Relaxed structures from a DFT study of Os on Mo's site at the 1/2⟨111⟩ edge dislocation in Mo (Im-3m)

They can include metastable forms and reference structures, such as a clean host or a free molecule. Learned potentials proposed many of the starting structures, and made any amorphous part.

The defect in the dipole's cell (Mo608Os), relaxed in PBEsol with the first 430 atoms held:
609
Lattice="39.4671 0 0 0.48 30.9928 -2.5555 0 0 7.6665" pbc="T T T"
Mo 0.737 15.525 -1.279
Mo 19.166 15.548 -1.276
Mo 3.352 15.666 -1.283
Mo 16.553 15.688 -1.271
Mo 5.978 15.79 -1.285
Mo 13.926 15.808 -1.269
Mo 8.623 15.868 -1.281
Mo 11.278 15.875 -1.274
Mo 19.305 20.083 -1.265
Mo 3.249 20.169 -1.292
Mo 16.651 20.191 -1.264
Mo 5.921 20.255 -1.288
Mo 8.605 20.305 -1.281
Mo 11.294 20.31 -1.274
Mo 13.979 20.27 -1.267
Mo 3.116 24.606 -1.279
Mo 16.776 24.633 -1.279
Mo 5.853 24.684 -1.278
Mo 8.585 24.732 -1.278
Mo 11.314 24.739 -1.277
Mo 14.043 24.704 -1.277
Mo 19.711 28.874 -1.284
Mo 2.982 28.958 -1.275
Mo 16.897 29.002 -1.282
Mo 5.782 29.067 -1.276
Mo 8.563 29.141 -1.276
Mo 14.105 29.103 -1.283
Mo 11.332 29.156 -1.281
Mo 7.921 9.15 -0.061
Mo 0.536 0.027 -0.001
Mo 17.433 0.123 -0.001
Mo 3.369 0.162 -0.002
Mo 6.193 0.287 -0.003
Mo 14.602 0.259 -0.001
Mo 8.998 0.365 -0.001
Mo 11.792 0.355 -0.001
Mo 26 4.092 0.002
Mo 28.751 4.053 -0.001
Mo 31.499 4.063 -0.003
Mo 34.255 4.121 -0.004
Mo 23.237 4.174 0.003
Mo 37.024 4.211 -0.005
Mo 0.342 4.321 -0.009
Mo 20.457 4.281 0.006
Mo 3.151 4.448 -0.015
Mo 17.654 4.41 0.012
Mo 6.005 4.602 -0.018
Mo 14.806 4.567 0.015
Mo 11.882 4.737 0
Mo 8.942 4.756 -0.001
Mo 26.061 8.509 -0.007
Mo 28.769 8.474 -0.003
Mo 31.477 8.481 0.001
Mo 34.185 8.527 0.005
Mo 23.36 8.578 -0.009
Mo 36.887 8.604 0.007
Mo 20.668 8.673 -0.008
Mo 39.581 8.703 0.005
Mo 2.783 8.817 0
Mo 17.996 8.785 -0.003
Mo 15.368 8.926 0.015
Mo 5.402 8.957 -0.021
Mo 10.372 9.237 0.008
Mo 28.786 12.909 -0.006
Mo 31.459 12.915 0.003
Mo 26.12 12.958 -0.013
Mo 34.122 12.977 0.009
Mo 23.472 13.054 -0.015
Mo 36.768 13.08 0.011
Mo 20.845 13.179 -0.012
Mo 39.395 13.207 0.009
Mo 2.541 13.349 0.006
Mo 18.233 13.32 -0.008
Mo 5.145 13.5 0.004
Mo 15.631 13.474 -0.004
Mo 7.76 13.626 0.002
Mo 13.021 13.609 -0.001
Mo 10.391 13.67 0
Mo 20.969 17.727 0.007
Mo 39.271 17.75 -0.011
Mo 2.426 17.883 -0.013
Mo 18.353 17.864 0.012
Mo 5.066 17.995 -0.012
Mo 15.719 17.981 0.014
Mo 7.724 18.072 -0.007
Mo 10.396 18.096 0.002
Mo 13.065 18.064 0.01
Mo 2.286 22.367 -0.008
Mo 15.813 22.448 0.007
Mo 18.508 22.36 0.006
Mo 4.986 22.452 -0.007
Mo 7.693 22.509 -0.004
Mo 10.401 22.529 0.001
Mo 13.109 22.507 0.004
Mo 2.124 26.756 0.004
Mo 18.688 26.756 -0.007
Mo 4.898 26.854 0.002
Mo 7.657 26.924 0.001
Mo 10.407 26.95 0
Mo 13.156 26.926 -0.003
Mo 15.914 26.857 -0.004
Mo 21.696 30.924 -0.001
Mo 12.836 9.119 0.058
Mo 4.847 6.682 1.25
Mo 7.726 6.818 1.226
Mo 22.242 2.038 1.281
Mo 36.157 2.006 1.274
Mo 38.969 2.127 1.272
Mo 19.421 2.17 1.283
Mo 2.33 2.26 1.269
Mo 16.58 2.319 1.285
Mo 5.179 2.408 1.269
Mo 8.033 2.543 1.271
Mo 13.721 2.477 1.281
Mo 10.875 2.571 1.279
Mo 25.12 6.316 1.276
Mo 27.85 6.268 1.276
Mo 30.578 6.262 1.276
Mo 33.309 6.298 1.277
Mo 22.385 6.396 1.278
Mo 36.044 6.367 1.277
Mo 19.643 6.496 1.283
Mo 38.785 6.46 1.275
Mo 2.066 6.567 1.267
Mo 16.886 6.612 1.296
Mo 14.068 6.742 1.31
Mo 11.056 6.852 1.3
Mo 27.882 10.699 1.27
Mo 30.571 10.69 1.277
Mo 33.258 10.725 1.284
Mo 22.534 10.842 1.262
Mo 25.2 10.752 1.264
Mo 35.934 10.801 1.29
Mo 38.594 10.906 1.29
Mo 1.764 11.03 1.288
Mo 19.887 10.957 1.265
Mo 17.268 11.093 1.27
Mo 4.369 11.178 1.281
Mo 14.681 11.264 1.281
Mo 6.945 11.353 1.271
Mo 12.107 11.42 1.286
Mo 9.524 11.462 1.274
Mo 22.646 15.356 1.27
Mo 38.463 15.43 1.279
Mo 20.036 15.499 1.276
Mo 1.608 15.573 1.275
Mo 17.425 15.642 1.284
Mo 4.225 15.71 1.271
Mo 6.857 15.822 1.271
Mo 14.804 15.772 1.287
Mo 9.509 15.879 1.276
Mo 12.163 15.86 1.284
Mo 20.184 20.042 1.288
Mo 1.477 20.097 1.264
Mo 4.138 20.201 1.263
Mo 14.872 20.248 1.29
Mo 17.538 20.157 1.291
Mo 6.814 20.276 1.27
Mo 9.502 20.311 1.276
Mo 12.19 20.302 1.284
Mo 4.029 24.635 1.277
Mo 17.689 24.604 1.276
Mo 6.765 24.704 1.276
Mo 9.495 24.739 1.278
Mo 12.223 24.732 1.278
Mo 14.953 24.684 1.278
Mo 1.106 28.876 1.282
Mo 3.917 28.997 1.28
Mo 17.833 28.961 1.272
Mo 6.712 29.097 1.28
Mo 12.255 29.145 1.275
Mo 15.033 29.074 1.272
Mo 9.486 29.154 1.278
Mo 37.95 4.246 2.55
Mo 1.275 4.361 2.545
Mo 4.096 4.495 2.539
Mo 6.971 4.659 2.537
Mo 26.964 8.493 2.55
Mo 21.564 8.639 2.547
Mo 24.26 8.552 2.547
Mo 6.254 9.014 2.521
Mo 8.748 9.203 2.507
Mo 27.007 12.936 2.544
Mo 24.353 13.019 2.54
Mo 21.718 13.135 2.542
Mo 19.102 13.271 2.546
Mo 0.676 17.796 2.544
Mo 3.303 17.923 2.542
Mo 5.95 18.025 2.544
Mo 3.185 22.398 2.547
Mo 5.887 22.475 2.549
Mo 19.617 26.718 2.547
Mo 1.48 0.072 2.554
Mo 18.378 0.075 2.554
Mo 4.312 0.206 2.554
Mo 15.544 0.216 2.554
Mo 7.13 0.321 2.553
Mo 12.727 0.331 2.556
Mo 9.93 0.373 2.554
Mo 24.16 4.143 2.558
Mo 26.917 4.074 2.557
Mo 29.666 4.051 2.554
Mo 32.417 4.078 2.552
Mo 35.176 4.148 2.552
Mo 21.386 4.243 2.561
Mo 18.592 4.365 2.566
Mo 15.761 4.51 2.57
Mo 12.871 4.684 2.567
Mo 9.923 4.78 2.555
Mo 29.671 8.472 2.554
Mo 32.38 8.492 2.558
Mo 35.087 8.55 2.561
Mo 37.787 8.635 2.562
Mo 1.008 8.739 2.56
Mo 18.882 8.746 2.551
Mo 3.665 8.86 2.552
Mo 16.235 8.876 2.562
Mo 13.665 9.045 2.599
Mo 11.18 9.222 2.593
Mo 29.677 12.905 2.552
Mo 32.348 12.93 2.561
Mo 35.006 13.008 2.566
Mo 37.646 13.12 2.566
Mo 0.801 13.253 2.564
Mo 3.409 13.399 2.561
Mo 16.498 13.422 2.551
Mo 6.015 13.547 2.559
Mo 13.892 13.569 2.553
Mo 8.635 13.652 2.557
Mo 11.269 13.661 2.556
Mo 19.227 17.82 2.566
Mo 16.6 17.945 2.569
Mo 13.952 18.041 2.567
Mo 8.614 18.086 2.55
Mo 11.287 18.092 2.56
Mo 19.405 22.326 2.561
Mo 16.712 22.421 2.562
Mo 8.596 22.52 2.553
Mo 11.304 22.526 2.557
Mo 14.012 22.491 2.56
Mo 3.05 26.791 2.558
Mo 16.837 26.826 2.55
Mo 5.819 26.882 2.557
Mo 8.574 26.938 2.556
Mo 11.323 26.948 2.554
Mo 14.074 26.907 2.552
Mo 39.539 30.976 2.555
Mo 23.177 1.997 3.836
Mo 37.092 2.045 3.829
Mo 20.364 2.124 3.837
Mo 0.443 2.17 3.827
Mo 3.277 2.308 3.824
Mo 17.53 2.267 3.84
Mo 14.674 2.425 3.839
Mo 6.132 2.458 3.825
Mo 8.98 2.568 3.826
Mo 11.822 2.555 3.837
Mo 26.031 6.296 3.831
Mo 28.759 6.262 3.831
Mo 31.488 6.269 3.831
Mo 34.22 6.318 3.832
Mo 23.297 6.366 3.832
Mo 36.957 6.397 3.832
Mo 0.233 6.494 3.828
Mo 20.558 6.461 3.835
Mo 2.987 6.605 3.816
Mo 17.809 6.572 3.845
Mo 5.788 6.724 3.801
Mo 8.73 6.847 3.791
Mo 26.093 10.73 3.821
Mo 28.778 10.691 3.827
Mo 31.467 10.697 3.834
Mo 34.152 10.747 3.842
Mo 23.421 10.809 3.817
Mo 36.823 10.834 3.845
Mo 20.767 10.916 3.819
Mo 39.476 10.945 3.845
Mo 18.138 11.045 3.824
Mo 2.636 11.076 3.842
Mo 5.231 11.236 3.833
Mo 15.54 11.203 3.832
Mo 7.805 11.399 3.826
Mo 12.967 11.376 3.841
Mo 10.387 11.468 3.835
Mo 23.518 15.311 3.824
Mo 36.719 15.337 3.837
Mo 20.905 15.451 3.829
Mo 39.334 15.478 3.833
Mo 2.48 15.62 3.828
Mo 18.296 15.595 3.837
Mo 15.679 15.732 3.841
Mo 5.101 15.752 3.825
Mo 7.739 15.848 3.828
Mo 13.045 15.837 3.841
Mo 10.394 15.881 3.835
Mo 2.362 20.134 3.819
Mo 18.423 20.121 3.846
Mo 5.028 20.23 3.821
Mo 15.762 20.221 3.846
Mo 7.709 20.293 3.827
Mo 10.398 20.313 3.834
Mo 13.085 20.288 3.841
Mo 2.202 24.575 3.833
Mo 18.602 24.572 3.83
Mo 4.942 24.661 3.832
Mo 7.675 24.72 3.832
Mo 10.405 24.741 3.833
Mo 13.133 24.72 3.833
Mo 15.864 24.66 3.832
Mo 2.045 28.918 3.836
Mo 18.771 28.919 3.827
Mo 4.851 29.034 3.835
Mo 15.964 29.04 3.828
Mo 7.638 29.122 3.835
Mo 13.179 29.128 3.829
Mo 10.409 29.159 3.832
Mo 15.018 6.695 3.86
Mo 12.106 6.833 3.881
Mo 19.324 0.027 5.11
Mo 2.425 0.117 5.11
Mo 5.254 0.248 5.109
Mo 16.488 0.17 5.109
Mo 8.065 0.348 5.109
Mo 13.663 0.298 5.111
Mo 10.86 0.369 5.109
Mo 25.081 4.116 5.113
Mo 27.834 4.061 5.111
Mo 30.582 4.054 5.108
Mo 33.335 4.097 5.107
Mo 22.313 4.207 5.115
Mo 36.099 4.179 5.106
Mo 19.526 4.322 5.119
Mo 38.878 4.283 5.103
Mo 2.211 4.403 5.099
Mo 5.047 4.546 5.093
Mo 16.71 4.458 5.126
Mo 13.843 4.626 5.127
Mo 7.948 4.712 5.099
Mo 10.895 4.772 5.108
Mo 25.16 8.528 5.103
Mo 27.866 8.482 5.106
Mo 30.574 8.474 5.11
Mo 33.283 8.508 5.114
Mo 22.462 8.607 5.102
Mo 35.988 8.576 5.117
Mo 19.774 8.708 5.104
Mo 38.685 8.668 5.117
Mo 1.898 8.776 5.114
Mo 17.114 8.829 5.112
Mo 4.54 8.907 5.101
Mo 14.512 8.981 5.139
Mo 7.095 9.082 5.061
Mo 9.574 9.234 5.087
Mo 27.895 12.919 5.101
Mo 30.568 12.907 5.111
Mo 25.235 12.986 5.096
Mo 33.236 12.951 5.118
Mo 35.888 13.042 5.121
Mo 22.594 13.093 5.096
Mo 19.972 13.224 5.099
Mo 38.521 13.163 5.121
Mo 1.672 13.3 5.119
Mo 4.277 13.45 5.115
Mo 17.365 13.37 5.104
Mo 14.762 13.523 5.107
Mo 6.886 13.59 5.114
Mo 12.146 13.64 5.111
Mo 9.513 13.667 5.112
Mo 1.55 17.84 5.099
Mo 20.099 17.774 5.12
Mo 17.478 17.906 5.124
Mo 4.184 17.96 5.098
Mo 14.837 18.013 5.123
Mo 6.836 18.051 5.101
Mo 9.504 18.094 5.109
Mo 12.177 18.081 5.118
Mo 4.085 22.426 5.103
Mo 17.611 22.392 5.118
Mo 6.79 22.494 5.105
Mo 9.499 22.527 5.11
Mo 12.207 22.519 5.113
Mo 14.913 22.471 5.117
Mo 3.974 26.824 5.113
Mo 17.761 26.792 5.105
Mo 6.739 26.905 5.112
Mo 9.491 26.947 5.111
Mo 12.239 26.94 5.108
Mo 14.993 26.884 5.107
Mo 20.75 30.972 5.11
Mo 12.011 9.179 5.168
Mo 6.746 6.771 6.35
Mo 21.304 2.08 6.392
Mo 38.03 2.085 6.383
Mo 1.385 2.214 6.382
Mo 18.477 2.218 6.394
Mo 4.227 2.357 6.38
Mo 15.628 2.372 6.396
Mo 7.084 2.505 6.384
Mo 12.77 2.521 6.391
Mo 9.927 2.575 6.386
Mo 24.209 6.34 6.387
Mo 26.94 6.28 6.386
Mo 29.668 6.26 6.387
Mo 32.398 6.281 6.387
Mo 35.132 6.341 6.387
Mo 21.472 6.427 6.389
Mo 37.871 6.428 6.387
Mo 1.149 6.53 6.381
Mo 18.727 6.533 6.397
Mo 3.913 6.644 6.367
Mo 15.956 6.653 6.412
Mo 13.098 6.794 6.433
Mo 9.837 6.851 6.375
Mo 26.987 10.712 6.378
Mo 29.674 10.688 6.385
Mo 32.363 10.709 6.392
Mo 24.31 10.779 6.374
Mo 35.044 10.772 6.399
Mo 21.649 10.878 6.373
Mo 37.71 10.868 6.401
Mo 0.888 10.987 6.401
Mo 19.011 11 6.377
Mo 3.505 11.125 6.396
Mo 16.403 11.146 6.383
Mo 6.089 11.297 6.385
Mo 13.826 11.325 6.396
Mo 8.665 11.438 6.381
Mo 11.248 11.452 6.396
Mo 21.775 15.403 6.383
Mo 37.592 15.383 6.391
Mo 27.966 24.158 -1.352
Mo 29.689 19.54 -1.281
Mo 27.108 19.627 -1.289
Mo 32.259 19.608 -1.269
Mo 24.533 19.797 -1.279
Mo 34.843 19.759 -1.273
Mo 37.436 19.926 -1.286
Mo 21.934 19.953 -1.271
Mo 0.597 20.057 -1.291
Mo 25.065 24.305 -1.314
Mo 22.266 24.427 -1.295
Mo 37.081 24.398 -1.258
Mo 19.517 24.538 -1.283
Mo 39.839 24.509 -1.274
Mo 31.091 28.431 -1.278
Mo 28.248 28.453 -1.282
Mo 33.935 28.536 -1.279
Mo 25.402 28.573 -1.287
Mo 22.547 28.731 -1.287
Mo 36.79 28.689 -1.272
Mo 39.63 28.832 -1.273
Mo 31.344 24.141 -1.229
Mo 34.272 24.273 -1.243
Mo 26.41 21.954 -0.051
Mo 28.804 17.346 -0.002
Mo 26.183 17.434 0.001
Mo 31.435 17.354 0.001
Mo 34.054 17.456 -0.004
Mo 23.575 17.577 0.002
Mo 36.663 17.602 -0.005
Mo 28.897 21.775 -0.045
Mo 33.819 21.986 0.048
Mo 23.839 22.123 -0.013
Mo 36.407 22.141 0.008
Mo 21.191 22.253 0.002
Mo 39.064 22.264 -0.005
Mo 30.146 26.219 -0.009
Mo 27.208 26.311 -0.021
Mo 33.088 26.331 0.014
Mo 24.316 26.488 -0.02
Mo 35.97 26.502 0.015
Mo 21.484 26.634 -0.013
Mo 38.796 26.641 0.009
Mo 30.144 30.628 -0.003
Mo 27.347 30.667 -0.005
Mo 32.943 30.676 -0.001
Mo 24.531 30.782 -0.001
Mo 35.761 30.794 -0.002
Mo 38.592 30.929 -0.001
Mo 31.328 21.791 0.059
Mo 28.986 24.138 1.233
Mo 26.011 24.256 1.235
Mo 30.588 1.847 1.275
Mo 25.041 1.925 1.28
Mo 27.818 1.856 1.279
Mo 33.363 1.905 1.273
Mo 27.91 15.142 1.272
Mo 30.563 15.127 1.277
Mo 25.269 15.229 1.267
Mo 33.213 15.182 1.284
Mo 35.845 15.293 1.284
Mo 27.974 19.588 1.27
Mo 30.548 19.551 1.288
Mo 33.127 19.649 1.288
Mo 25.392 19.733 1.269
Mo 35.703 19.823 1.276
Mo 22.805 19.905 1.282
Mo 38.309 19.972 1.267
Mo 32.322 24.179 1.349
Mo 35.211 24.319 1.312
Mo 23.191 24.387 1.254
Mo 38.004 24.435 1.289
Mo 1.286 24.542 1.279
Mo 20.431 24.503 1.27
Mo 29.198 28.429 1.27
Mo 26.358 28.518 1.274
Mo 32.043 28.466 1.274
Mo 34.89 28.588 1.282
Mo 23.498 28.677 1.268
Mo 37.741 28.74 1.283
Mo 20.654 28.828 1.27
Mo 37.531 17.653 2.548
Mo 27.228 21.87 2.484
Mo 24.701 22.071 2.535
Mo 0.491 22.3 2.549
Mo 31.134 26.259 2.532
Mo 25.279 26.427 2.538
Mo 22.421 26.588 2.539
Mo 29.682 17.34 2.556
Mo 27.056 17.397 2.555
Mo 32.311 17.378 2.554
Mo 24.442 17.524 2.557
Mo 34.926 17.502 2.551
Mo 21.839 17.678 2.561
Mo 32.152 21.844 2.626
Mo 29.684 21.854 2.562
Mo 34.67 22.042 2.586
Mo 22.077 22.214 2.554
Mo 37.289 22.186 2.556
Mo 28.208 26.256 2.553
Mo 34.057 26.394 2.575
Mo 36.917 26.552 2.569
Mo 39.73 26.681 2.562
Mo 28.281 30.647 2.553
Mo 31.075 30.637 2.552
Mo 25.473 30.739 2.552
Mo 33.882 30.714 2.555
Mo 36.704 30.838 2.554
Mo 22.642 30.875 2.554
Mo 28.742 1.844 3.832
Mo 25.969 1.897 3.836
Mo 31.512 1.861 3.829
Mo 34.291 1.933 3.829
Mo 28.795 15.129 3.828
Mo 31.447 15.136 3.836
Mo 26.147 15.193 3.824
Mo 34.093 15.213 3.84
Mo 28.835 19.574 3.826
Mo 31.4 19.588 3.843
Mo 26.249 19.671 3.824
Mo 33.985 19.697 3.839
Mo 23.671 19.852 3.835
Mo 36.568 19.876 3.828
Mo 21.061 19.998 3.842
Mo 39.185 20.016 3.821
Mo 26.989 24.192 3.777
Os 30.234 24.204 3.811
Mo 24.122 24.346 3.804
Mo 21.347 24.465 3.822
Mo 38.922 24.473 3.84
Mo 30.146 28.422 3.83
Mo 27.308 28.477 3.826
Mo 32.985 28.496 3.835
Mo 24.447 28.626 3.823
Mo 35.844 28.641 3.839
Mo 21.598 28.78 3.825
Mo 38.687 28.787 3.838
Mo 33.291 24.214 3.881
Mo 36.156 24.358 3.857
Mo 30.558 17.342 5.109
Mo 27.928 17.364 5.11
Mo 33.182 17.416 5.109
Mo 25.311 17.477 5.112
Mo 22.707 17.628 5.115
Mo 35.795 17.55 5.107
Mo 38.4 17.702 5.102
Mo 28.07 21.811 5.054
Mo 30.528 21.858 5.123
Mo 25.566 22.017 5.075
Mo 35.54 22.093 5.125
Mo 22.961 22.17 5.106
Mo 38.175 22.227 5.11
Mo 1.387 22.335 5.104
Mo 20.3 22.29 5.115
Mo 29.171 26.222 5.113
Mo 32.1 26.28 5.11
Mo 26.236 26.374 5.086
Mo 35.01 26.443 5.121
Mo 23.367 26.54 5.093
Mo 37.86 26.598 5.123
Mo 1.193 26.719 5.116
Mo 20.549 26.677 5.1
Mo 29.214 30.632 5.108
Mo 26.409 30.702 5.107
Mo 32.008 30.654 5.109
Mo 23.587 30.828 5.11
Mo 34.819 30.752 5.111
Mo 37.648 30.883 5.11
Mo 33 21.894 5.184
Mo 29.664 1.843 6.387
Mo 26.895 1.872 6.39
Mo 32.435 1.879 6.384
Mo 24.11 1.96 6.391
Mo 35.224 1.968 6.385
Mo 29.678 15.124 6.387
Mo 27.028 15.165 6.38
Mo 32.331 15.155 6.392
Mo 24.393 15.268 6.379
Mo 34.97 15.251 6.396
